Relaxed point defects in ZrO2 (Pca21)

Each is one defect in a periodic cell, named by the atoms that it adds and removes. Nearby atoms may have rearranged, and its site needn't be the most stable one. Unless it was free, the lattice is the bulk crystal's, which may come from another functional.

One interstitial O atom (O33Zr16), relaxed in r2SCAN with the lattice free:
49
Lattice="-4.9143 -5.2368 4.6965 5.7433 -5.2275 5.5688 1.6697 -10.4519 20.5423" pbc="T T T"
Zr 0.676 -3.677 5.473
O -3.352 -5.254 6.064
O -0.692 -5.163 6.262
O 1.981 -5.255 6.451
Zr 0.452 -6.288 7.74
O -1.288 -5.576 8.691
O 1.292 -4.784 8.861
O -2.403 -8.21 9.242
O 0.285 -7.422 9.476
O 2.912 -8.278 9.701
O 5.514 -7.499 9.873
Zr -1.54 -6.734 10.393
Zr 1.092 -8.922 10.622
O -0.297 -10.435 11.338
O -0.44 -7.867 11.887
O 2.234 -7.733 12.063
Zr -1.797 -9.37 12.646
Zr 0.768 -11.601 12.826
Zr 3.523 -9.362 13.078
O -1.062 -10.955 13.742
O 1.163 -9.504 13.673
O 2.016 -10.545 14.263
Zr -1.17 -11.991 15.523
Zr 1.495 -8.893 15.761
O -2.491 -10.456 16.3
O 0.173 -10.409 16.492
O 2.848 -10.478 16.787
O -0.035 -13.104 17.023
O 2.631 -13.025 17.226
Zr 1.283 -11.53 18.007
O -0.589 -10.872 18.896
O 2.073 -10.026 19.157
O -1.599 -13.506 19.504
O 1.102 -12.649 19.738
O 3.822 -13.494 19.966
Zr -0.757 -11.975 20.63
Zr 1.944 -14.159 20.861
O 0.599 -15.633 21.668
O 0.368 -13.095 22.131
O 3.027 -13.014 22.344
Zr -0.983 -14.592 22.94
Zr 1.706 -16.741 23.159
Zr 4.35 -14.57 23.358
O -0.172 -16.103 24.05
O 2.515 -15.222 24.263
O 1.571 -17.72 24.981
Zr -0.32 -17.188 25.794
O 0.791 -18.329 27.295
O 3.45 -18.255 27.48

One interstitial H atom (HO128Zr64, charge +1), loosely relaxed in r2SCAN:
193
Lattice="0 10.1458 10.1966 0 10.1458 -10.1966 -10.5737 10.1458 0" pbc="T T T"
O -1.216 10.332 -8.914
O -3.854 15.025 -8.904
O -6.499 15.4 -8.914
O -9.146 20.112 -8.913
O -7.218 18.098 -8.366
O -1.912 13.038 -8.343
Zr -0.156 8.947 -7.664
Zr -2.798 11.322 -7.661
Zr -5.446 14.028 -7.649
Zr -8.086 16.392 -7.648
O -1.379 10.368 -6.352
O -4.083 15.034 -6.352
O -6.712 15.395 -6.365
O -9.312 20.048 -6.369
O -0.695 7.966 -5.818
O -3.284 12.341 -5.818
O -5.972 13.019 -5.817
O -8.625 17.384 -5.808
O -3.342 17.392 -5.807
O -5.982 18.095 -5.832
O -8.649 22.454 -5.789
O -0.607 13.063 -5.726
H -10.442 23.771 -5.426
Zr -2.472 8.954 -5.095
Zr -5.11 11.323 -5.094
Zr -7.761 14.023 -5.098
Zr -2.549 14.07 -5.066
Zr -10.407 16.393 -5.101
Zr -5.133 16.405 -5.089
Zr -7.73 19.077 -5.11
Zr -10.349 21.316 -5.063
O -1.208 5.247 -3.823
O -3.846 9.958 -3.815
O -6.489 10.323 -3.824
O -1.2 10.304 -3.798
O -9.143 15.019 -3.823
O -3.863 15.041 -3.804
O -6.498 15.394 -3.814
O -1.212 15.386 -3.827
O -9.139 20.073 -3.817
O -3.852 20.097 -3.817
O -6.499 20.467 -3.815
O -9.15 25.146 -3.826
O -1.932 7.94 -3.275
O -4.566 12.342 -3.285
O -7.217 13.02 -3.267
O -1.939 13.029 -3.263
O -9.865 17.392 -3.262
O -4.572 17.41 -3.267
O -7.207 18.086 -3.281
O -1.923 18.093 -3.273
O -9.863 22.458 -3.278
O -7.207 23.164 -3.268
Zr -2.801 6.248 -2.553
Zr -8.087 11.319 -2.551
Zr -8.084 16.39 -2.56
Zr -0.154 3.881 -2.549
Zr -0.164 8.93 -2.522
Zr -5.446 8.953 -2.546
Zr -2.797 11.331 -2.542
Zr -5.449 14.026 -2.543
Zr -0.161 14.013 -2.53
Zr -2.798 16.414 -2.533
Zr -5.441 19.105 -2.542
Zr -8.081 21.477 -2.539
O -1.422 5.254 -1.282
O -4.071 9.957 -1.267
O -6.712 10.326 -1.269
O -1.429 10.325 -1.259
O -9.344 15.028 -1.274
O -4.07 15.03 -1.263
O -6.71 15.4 -1.267
O -1.421 15.398 -1.269
O -9.353 20.101 -1.269
O -4.062 20.102 -1.267
O -6.709 20.476 -1.265
O -9.351 25.171 -1.271
O -0.698 2.896 -0.692
O -3.349 7.26 -0.724
O -5.992 7.952 -0.717
O -0.714 7.955 -0.715
O -8.636 12.33 -0.723
O -3.356 12.334 -0.724
O -5.996 13.023 -0.723
O -0.709 13.019 -0.716
O -8.637 17.414 -0.734
O -3.347 17.406 -0.718
O -5.993 18.097 -0.72
O -0.706 18.094 -0.721
O -8.636 22.48 -0.727
O -3.342 22.476 -0.715
O -5.986 23.168 -0.715
O -8.636 27.551 -0.732
Zr -2.49 3.892 -0.014
Zr -5.122 6.256 0.002
Zr -7.767 8.955 -0.002
Zr -2.492 8.96 0.006
Zr -10.404 11.329 -0.002
Zr -5.125 11.323 0
Zr -7.759 14.022 -0.009
Zr -2.482 14.03 0.001
Zr -10.398 16.412 -0.031
Zr -5.124 16.4 0.002
Zr -7.759 19.108 -0.002
Zr -2.478 19.106 -0.004
Zr -10.409 21.468 0.002
Zr -5.119 21.467 0.002
Zr -7.762 24.176 -0.001
Zr -10.403 26.539 -0.005
O -1.226 5.288 1.245
O -3.862 9.959 1.282
O -6.506 10.333 1.28
O -1.213 10.328 1.283
O -9.152 15.033 1.268
O -3.859 15.027 1.283
O -6.505 15.399 1.279
O -1.214 15.404 1.28
O -9.143 20.096 1.281
O -3.856 20.095 1.28
O -6.496 20.469 1.284
O -9.141 25.171 1.28
O -4.574 7.261 1.829
O -1.938 7.957 1.834
O -9.86 12.342 1.837
O -4.576 12.333 1.827
O -7.222 13.028 1.831
O -1.933 13.025 1.828
O -9.862 17.395 1.824
O -4.572 17.403 1.829
O -7.217 18.09 1.828
O -1.929 18.102 1.834
O -9.856 22.473 1.828
O -4.558 22.476 1.833
O -7.21 23.165 1.828
O -9.856 27.551 1.822
Zr -0.154 3.938 2.423
Zr -5.442 8.968 2.537
Zr -0.16 8.957 2.544
Zr -5.441 14.032 2.546
Zr -0.156 14.027 2.546
Zr -8.08 16.408 2.549
Zr -2.801 16.396 2.55
Zr -5.436 19.102 2.548
Zr -2.806 6.262 2.556
Zr -8.083 11.332 2.552
Zr -2.798 11.328 2.553
Zr -8.083 21.467 2.551
O -1.43 5.207 3.813
O -4.06 9.946 3.832
O -6.696 10.332 3.828
O -1.418 10.325 3.832
O -9.389 14.974 3.838
O -4.067 15.029 3.832
O -6.714 15.396 3.831
O -1.421 15.401 3.83
O -9.347 20.088 3.83
O -4.043 20.11 3.828
O -6.698 20.469 3.831
O -9.354 25.166 3.828
O -0.71 7.94 4.365
O -3.347 12.327 4.379
O -5.989 13.015 4.373
O -0.703 13.018 4.376
O -8.633 17.382 4.376
O -3.344 17.409 4.379
O -5.988 18.094 4.372
O -8.627 22.468 4.379
Zr -2.476 8.958 5.097
Zr -5.115 11.316 5.1
Zr -7.728 14.017 5.102
Zr -2.474 14.027 5.099
Zr -10.413 16.417 5.102
Zr -5.117 16.397 5.1
Zr -7.759 19.099 5.098
Zr -10.404 21.465 5.099
O -1.209 10.322 6.38
O -3.854 15.023 6.383
O -6.496 15.39 6.378
O -9.137 20.092 6.382
O -4.57 12.327 6.928
O -1.927 13.022 6.932
O -9.862 17.394 6.919
O -4.576 17.402 6.924
O -7.216 18.086 6.92
O -9.863 22.469 6.93
Zr -0.151 8.957 7.647
Zr -2.798 11.323 7.647
Zr -8.089 16.388 7.642
Zr -5.435 14.024 7.653
O -1.415 10.33 8.93
O -4.064 15.025 8.936
O -6.707 15.399 8.927
O -9.354 20.099 8.932

One interstitial H atom (HO128Zr64, charge -1), loosely relaxed in r2SCAN:
193
Lattice="0 10.1458 10.1966 0 10.1458 -10.1966 -10.5737 10.1458 0" pbc="T T T"
O -1.209 10.328 -8.916
O -3.874 15.044 -8.942
O -6.547 15.347 -8.92
O -9.145 20.097 -8.917
O -1.927 13.031 -8.378
O -7.217 18.077 -8.359
Zr -0.155 8.952 -7.657
Zr -2.795 11.34 -7.636
Zr -5.581 14.015 -7.577
Zr -8.09 16.357 -7.649
O -1.415 10.327 -6.367
O -4.053 15.01 -6.382
O -9.357 20.106 -6.375
O -6.605 15.632 -6.3
O -0.715 7.957 -5.83
O -3.323 12.304 -5.775
O -0.714 13.028 -5.836
O -8.643 17.43 -5.82
O -3.34 17.417 -5.831
O -5.947 18.188 -5.764
O -8.649 22.488 -5.847
O -5.936 13.058 -5.74
Zr -7.747 14.063 -5.186
Zr -2.479 8.965 -5.104
Zr -5.106 11.308 -5.078
Zr -2.49 14.039 -5.111
Zr -10.42 16.418 -5.086
Zr -5.093 16.433 -5.085
Zr -7.757 19.103 -5.096
Zr -10.413 21.474 -5.114
O -1.221 5.257 -3.82
O -3.858 9.953 -3.809
O -6.499 10.321 -3.815
O -1.216 10.333 -3.818
O -9.151 15.026 -3.841
O -3.86 15.041 -3.82
O -6.504 15.401 -3.811
O -1.218 15.401 -3.823
O -9.148 20.106 -3.82
O -3.861 20.112 -3.803
O -6.497 20.496 -3.802
O -9.153 25.18 -3.835
O -1.934 7.953 -3.279
O -7.223 13.014 -3.281
O -1.943 13.032 -3.266
O -9.868 17.407 -3.263
O -7.229 18.105 -3.262
O -1.937 18.095 -3.278
O -9.875 22.487 -3.308
O -7.232 23.178 -3.328
O -4.575 12.323 -3.25
O -4.575 17.425 -3.233
Zr -0.162 3.882 -2.563
Zr -2.806 6.257 -2.556
Zr -8.092 11.338 -2.558
Zr -5.469 14.026 -2.568
Zr -0.164 14.027 -2.563
Zr -8.087 16.386 -2.571
Zr -8.092 21.481 -2.566
Zr -5.455 8.952 -2.543
Zr -0.161 8.965 -2.549
Zr -2.803 11.332 -2.547
Zr -2.809 16.405 -2.544
Zr -5.454 19.129 -2.522
O -1.43 5.26 -1.275
O -4.076 9.954 -1.264
O -6.724 10.325 -1.264
O -1.431 10.329 -1.264
O -9.36 15.019 -1.282
O -4.076 15.024 -1.275
O -6.719 15.393 -1.273
O -1.432 15.402 -1.27
O -9.375 20.101 -1.262
O -9.368 25.193 -1.296
O -4.125 20.146 -1.234
O -6.764 20.48 -1.242
O -5.998 23.17 -0.903
O -8.696 22.513 -0.814
O -0.72 2.874 -0.732
O -3.365 7.262 -0.727
O -5.997 7.948 -0.716
O -0.717 7.947 -0.728
O -8.641 12.33 -0.721
O -3.351 12.327 -0.713
O -6 13.018 -0.727
O -0.718 13.021 -0.732
O -8.643 17.39 -0.727
O -3.356 17.413 -0.715
O -6.006 18.082 -0.727
O -0.721 18.099 -0.722
O -3.387 22.499 -0.693
O -8.644 27.557 -0.733
Zr -7.758 24.164 -0.076
Zr -2.495 3.895 -0.004
Zr -5.129 6.237 0.001
Zr -7.768 8.951 0.006
Zr -2.483 8.951 0.002
Zr -10.419 11.33 -0.008
Zr -5.128 11.322 -0.003
Zr -7.77 14.027 -0.009
Zr -2.482 14.03 -0.011
Zr -10.412 16.394 -0.016
Zr -5.129 16.39 -0.015
Zr -7.769 19.083 0.01
Zr -2.512 19.126 0.01
Zr -10.406 21.477 -0.008
Zr -10.411 26.552 -0.012
Zr -5.227 21.577 0.104
O -1.219 5.261 1.276
O -3.854 9.953 1.283
O -6.499 10.319 1.285
O -1.2 10.33 1.283
O -9.152 15.025 1.269
O -3.854 15.021 1.273
O -6.5 15.389 1.268
O -1.215 15.407 1.276
O -9.122 20.13 1.286
O -3.847 20.126 1.308
O -6.468 20.348 1.293
O -9.145 25.137 1.256
O -6.992 22.832 1.386
O -4.589 7.258 1.825
O -1.94 7.95 1.826
O -9.866 12.334 1.814
O -4.572 12.333 1.817
O -7.219 13.02 1.818
O -1.91 13.018 1.815
O -9.865 17.414 1.812
O -4.573 17.392 1.814
O -7.219 18.058 1.838
O -1.936 18.101 1.827
O -9.804 22.513 1.819
O -9.856 27.54 1.816
O -4.546 22.506 1.903
Zr -0.165 3.886 2.537
Zr -2.82 6.234 2.537
Zr -0.161 8.953 2.55
Zr -8.095 11.325 2.54
Zr -2.801 11.326 2.54
Zr -5.445 14.029 2.538
Zr -0.161 14.045 2.541
Zr -8.097 16.389 2.542
Zr -2.8 16.395 2.538
Zr -8.076 21.495 2.547
Zr -5.449 8.953 2.563
Zr -5.424 19.079 2.56
H -7.557 24.023 3.059
O -1.422 5.265 3.822
O -4.057 9.969 3.828
O -1.422 10.337 3.83
O -6.717 10.354 3.829
O -9.366 15.032 3.82
O -4.073 15.033 3.816
O -6.711 15.405 3.811
O -1.438 15.4 3.826
O -9.351 20.082 3.825
O -4.058 20.091 3.846
O -6.696 20.501 3.831
O -9.393 25.232 3.829
O -3.35 12.344 4.346
O -0.707 7.962 4.377
O -5.993 13.032 4.362
O -0.697 13.028 4.373
O -8.638 17.402 4.38
O -3.357 17.416 4.359
O -6.001 18.106 4.387
O -8.638 22.427 4.415
Zr -2.48 8.974 5.103
Zr -5.124 11.33 5.088
Zr -7.777 14.035 5.074
Zr -2.479 14.026 5.089
Zr -10.419 16.402 5.091
Zr -5.122 16.406 5.08
Zr -7.772 19.114 5.089
Zr -10.407 21.466 5.101
O -1.223 10.331 6.387
O -3.853 15.051 6.352
O -6.517 15.426 6.35
O -9.148 20.096 6.38
O -4.558 12.365 6.867
O -1.945 13.028 6.926
O -9.876 17.412 6.922
O -4.581 17.411 6.915
O -7.231 18.107 6.927
O -9.882 22.464 6.941
Zr -5.446 14.052 7.581
Zr -8.104 16.411 7.626
Zr -0.173 8.963 7.652
Zr -2.839 11.342 7.677
O -1.454 10.329 8.934
O -4.079 15.039 8.9
O -6.713 15.42 8.906
O -9.372 20.101 8.931

One interstitial N atom (NO64Zr32, charge -3), loosely relaxed in r2SCAN:
97
Lattice="10.5737 0 0 5.2868 -10.1458 0 5.2868 0 -10.1966" pbc="T T T"
Zr 18.63 -6.272 -10.182
Zr 15.982 -3.899 -10.189
Zr 10.658 -3.838 -10.194
Zr 8.072 -1.036 -10.193
Zr 10.958 -8.874 -10.092
Zr 13.363 -6.564 -10.056
N 12.973 -8.588 -9.732
O 19.94 -9.95 -8.952
O 14.772 -10.133 -8.919
O 11.943 -5.364 -8.945
O 17.262 -5.285 -8.908
O 9.315 -4.878 -8.907
O 14.626 -4.932 -8.919
O 12.032 -0.207 -8.935
O 6.599 -0.457 -8.839
O 16.502 -7.989 -8.365
O 8.656 -2.244 -8.378
O 13.921 -2.229 -8.376
O 8.569 -7.218 -8.311
O 5.931 -2.988 -8.306
O 11.297 -2.957 -8.347
O 11.11 -8.065 -8.059
O 13.883 -7.092 -7.996
Zr 13.038 -8.965 -7.683
Zr 18.363 -8.978 -7.695
Zr 13.069 -3.979 -7.694
Zr 7.748 -3.883 -7.657
Zr 10.377 -6.239 -7.626
Zr 15.721 -6.246 -7.599
Zr 10.453 -1.262 -7.63
Zr 5.091 -1.214 -7.641
O 9.148 -9.966 -6.398
O 14.453 -9.99 -6.413
O 11.817 -5.278 -6.363
O 9.159 -4.871 -6.363
O 11.832 -0.222 -6.407
O 6.52 -5.261 -6.328
O 14.464 -4.836 -6.331
O 6.509 -0.187 -6.347
O 7.248 -7.966 -5.888
O 12.515 -2.893 -5.852
O 9.884 -7.213 -5.769
O 15.205 -7.226 -5.751
O 7.238 -2.877 -5.825
O 4.594 -2.188 -5.773
O 9.878 -2.2 -5.79
O 12.559 -7.976 -5.659
Zr 16.022 -8.992 -5.195
Zr 10.76 -8.926 -5.115
Zr 8.091 -6.261 -5.104
Zr 13.444 -6.257 -5.056
Zr 10.766 -3.9 -5.088
Zr 8.081 -1.175 -5.107
Zr 13.394 -1.202 -5.125
Zr 5.463 -3.899 -5.041
O 9.361 -9.965 -3.876
O 14.645 -9.956 -3.868
O 11.994 -0.2 -3.861
O 6.781 -5.258 -3.784
O 12.033 -5.25 -3.796
O 9.384 -4.879 -3.819
O 14.699 -4.898 -3.769
O 6.714 -0.175 -3.817
O 5.971 -7.974 -3.505
O 8.696 -7.301 -3.365
O 11.285 -2.876 -3.277
O 6.013 -2.835 -3.297
O 3.344 -2.195 -3.292
O 8.632 -2.174 -3.266
O 11.271 -7.955 -3.224
O 13.954 -7.25 -3.171
Zr 13.054 -8.955 -2.555
Zr 7.709 -8.917 -2.627
Zr 5.115 -1.158 -2.585
Zr 10.397 -1.164 -2.568
Zr 10.387 -6.237 -2.544
Zr 7.768 -3.883 -2.476
Zr 13.071 -3.87 -2.499
Zr 5.241 -6.37 -2.418
O 9.166 -9.928 -1.36
O 6.873 -7.417 -1.401
O 14.412 -9.982 -1.336
O 11.753 -5.244 -1.255
O 6.335 -4.987 -1.329
O 9.113 -4.921 -1.27
O 6.486 -0.189 -1.279
O 1.216 -0.128 -1.316
O 3.782 -4.914 -1.231
O 4.531 -2.174 -0.774
O 12.496 -7.985 -0.689
O 9.88 -7.269 -0.72
O 1.909 -2.832 -0.701
O 7.212 -2.817 -0.679
O 9.864 -2.204 -0.749
O 4.553 -7.25 -0.555
Zr 10.7 -9 -0.014
Zr 8.121 -1.141 -0.025

One interstitial N atom (NO64Zr32, charge -1), loosely relaxed in r2SCAN:
97
Lattice="10.5737 0 0 5.2868 -10.1458 0 5.2868 0 -10.1966" pbc="T T T"
Zr 10.713 -3.882 -10.187
Zr 10.673 -9 -10.129
Zr 13.407 -6.227 -10.087
N 12.477 -8.027 -10.028
O 14.617 -9.966 -8.955
O 19.878 -9.998 -8.914
O 11.968 -5.262 -8.865
O 17.293 -5.28 -8.918
O 9.347 -4.901 -8.913
O 14.648 -4.869 -8.904
O 6.639 -0.332 -8.91
O 11.97 -0.2 -8.946
O 16.544 -7.985 -8.357
O 8.628 -7.279 -8.381
O 11.285 -2.887 -8.363
O 8.636 -2.209 -8.4
O 5.98 -2.946 -8.338
O 13.911 -2.206 -8.35
O 13.914 -7.146 -8.114
O 11.118 -8.144 -8.028
Zr 18.335 -8.987 -7.668
Zr 13.02 -8.948 -7.721
Zr 7.773 -3.896 -7.652
Zr 10.392 -1.192 -7.678
Zr 10.406 -6.279 -7.618
Zr 15.725 -6.26 -7.617
Zr 13.056 -3.908 -7.623
Zr 5.13 -1.219 -7.647
O 9.164 -9.981 -6.389
O 14.433 -9.962 -6.417
O 9.163 -4.904 -6.373
O 6.539 -0.232 -6.373
O 11.807 -0.225 -6.414
O 6.53 -5.277 -6.346
O 11.803 -5.291 -6.338
O 14.461 -4.869 -6.336
O 7.254 -8 -5.846
O 9.884 -7.241 -5.775
O 15.213 -7.24 -5.766
O 7.247 -2.907 -5.809
O 12.515 -2.92 -5.806
O 4.602 -2.218 -5.807
O 9.877 -2.205 -5.835
O 12.573 -8.011 -5.737
Zr 10.777 -8.961 -5.157
Zr 16.014 -8.992 -5.159
Zr 8.106 -6.287 -5.097
Zr 13.42 -6.285 -5.087
Zr 5.471 -3.918 -5.078
Zr 10.741 -3.908 -5.085
Zr 8.102 -1.188 -5.122
Zr 13.405 -1.226 -5.149
O 9.384 -10.005 -3.881
O 11.984 -0.269 -3.886
O 14.652 -9.978 -3.845
O 6.753 -5.282 -3.787
O 12.025 -5.281 -3.806
O 9.371 -4.914 -3.822
O 14.694 -4.926 -3.787
O 6.723 -0.208 -3.831
O 6.011 -7.987 -3.405
O 8.697 -7.318 -3.351
O 11.285 -7.984 -3.254
O 6.009 -2.892 -3.268
O 11.278 -2.915 -3.252
O 3.356 -2.207 -3.285
O 8.652 -2.207 -3.271
O 13.952 -7.274 -3.23
Zr 7.801 -9.044 -2.724
Zr 13.057 -8.974 -2.57
Zr 13.08 -3.914 -2.551
Zr 5.141 -1.2 -2.571
Zr 10.415 -1.195 -2.554
Zr 5.203 -6.333 -2.514
Zr 10.411 -6.28 -2.541
Zr 7.784 -3.906 -2.53
O 14.41 -9.995 -1.295
O 9.14 -9.929 -1.324
O 11.814 -5.275 -1.268
O 3.864 -4.894 -1.255
O 9.194 -4.854 -1.288
O 6.494 -0.198 -1.288
O 1.233 -0.126 -1.308
O 7.276 -7.711 -1.233
O 6.485 -5.199 -1.234
O 12.521 -7.982 -0.714
O 4.592 -7.277 -0.707
O 9.898 -7.231 -0.661
O 1.933 -2.872 -0.734
O 7.224 -2.879 -0.715
O 4.572 -2.177 -0.735
O 9.886 -2.177 -0.697
Zr 10.729 -8.965 -0.027
Zr 13.386 -6.267 -0.009
Zr 10.751 -3.898 -0.01
Zr 8.075 -1.198 -0.008
Zr 2.785 -1.145 -0.041

One interstitial N atom (NO64Zr32, charge -2, atomic moments summing to 0.8 μB), loosely relaxed in r2SCAN:
97
Lattice="10.5737 0 0 5.2868 -10.1458 0 5.2868 0 -10.1966" pbc="T T T"
Zr 18.635 -6.265 -10.178
Zr 15.998 -3.895 -10.187
Zr 10.681 -3.848 -10.187
Zr 10.864 -8.916 -10.113
Zr 13.365 -6.445 -10.087
N 12.956 -8.523 -9.899
O 14.699 -10.049 -8.915
O 19.928 -9.955 -8.942
O 11.954 -5.337 -8.909
O 17.267 -5.273 -8.9
O 9.323 -4.873 -8.9
O 14.625 -4.912 -8.909
O 12.002 -0.201 -8.935
O 6.623 -0.381 -8.843
O 16.517 -7.977 -8.37
O 8.642 -2.218 -8.379
O 13.914 -2.21 -8.364
O 8.58 -7.226 -8.319
O 5.945 -2.957 -8.32
O 11.286 -2.931 -8.343
O 11.126 -8.057 -8.109
O 13.897 -7.137 -8.083
Zr 13.011 -8.952 -7.675
Zr 18.345 -8.971 -7.683
Zr 13.059 -3.946 -7.664
Zr 10.376 -6.236 -7.619
Zr 15.719 -6.246 -7.605
Zr 7.752 -3.876 -7.648
Zr 5.099 -1.208 -7.637
Zr 10.42 -1.229 -7.645
O 9.142 -9.966 -6.394
O 14.426 -9.974 -6.409
O 9.15 -4.875 -6.354
O 11.81 -0.216 -6.404
O 6.512 -5.26 -6.325
O 11.804 -5.275 -6.348
O 14.451 -4.852 -6.325
O 6.502 -0.183 -6.348
O 7.238 -7.966 -5.876
O 9.878 -7.225 -5.778
O 15.189 -7.236 -5.771
O 7.231 -2.878 -5.817
O 12.515 -2.895 -5.834
O 4.594 -2.195 -5.781
O 9.874 -2.192 -5.801
O 12.551 -7.976 -5.722
Zr 16.015 -8.984 -5.177
Zr 10.749 -8.934 -5.11
Zr 8.09 -6.269 -5.093
Zr 13.43 -6.263 -5.055
Zr 10.756 -3.894 -5.082
Zr 8.082 -1.177 -5.106
Zr 13.392 -1.202 -5.125
Zr 5.458 -3.904 -5.043
O 9.361 -9.975 -3.871
O 14.643 -9.963 -3.856
O 11.995 -0.208 -3.858
O 6.771 -5.271 -3.771
O 12.033 -5.252 -3.793
O 9.38 -4.884 -3.808
O 14.705 -4.919 -3.763
O 6.714 -0.184 -3.817
O 5.974 -7.974 -3.474
O 8.699 -7.309 -3.355
O 6.011 -2.867 -3.274
O 11.288 -2.881 -3.267
O 3.354 -2.202 -3.289
O 8.634 -2.184 -3.265
O 11.289 -7.957 -3.244
O 13.954 -7.261 -3.185
Zr 7.735 -8.952 -2.632
Zr 5.128 -1.172 -2.579
Zr 10.399 -1.176 -2.565
Zr 13.062 -8.964 -2.549
Zr 10.4 -6.248 -2.541
Zr 7.773 -3.891 -2.486
Zr 13.078 -3.881 -2.505
Zr 5.233 -6.358 -2.436
O 9.181 -9.953 -1.363
O 14.438 -9.968 -1.307
O 6.921 -7.512 -1.343
O 11.77 -5.245 -1.253
O 6.404 -5.075 -1.27
O 9.124 -4.923 -1.259
O 1.221 -0.158 -1.309
O 6.502 -0.19 -1.279
O 3.814 -4.911 -1.232
O 4.545 -2.174 -0.751
O 12.503 -7.979 -0.696
O 9.898 -7.251 -0.715
O 1.919 -2.843 -0.701
O 7.213 -2.833 -0.684
O 9.86 -2.204 -0.739
O 4.554 -7.257 -0.58
Zr 10.708 -8.984 -0.02
Zr 8.109 -1.151 -0.017
Zr 2.788 -1.069 -0.014
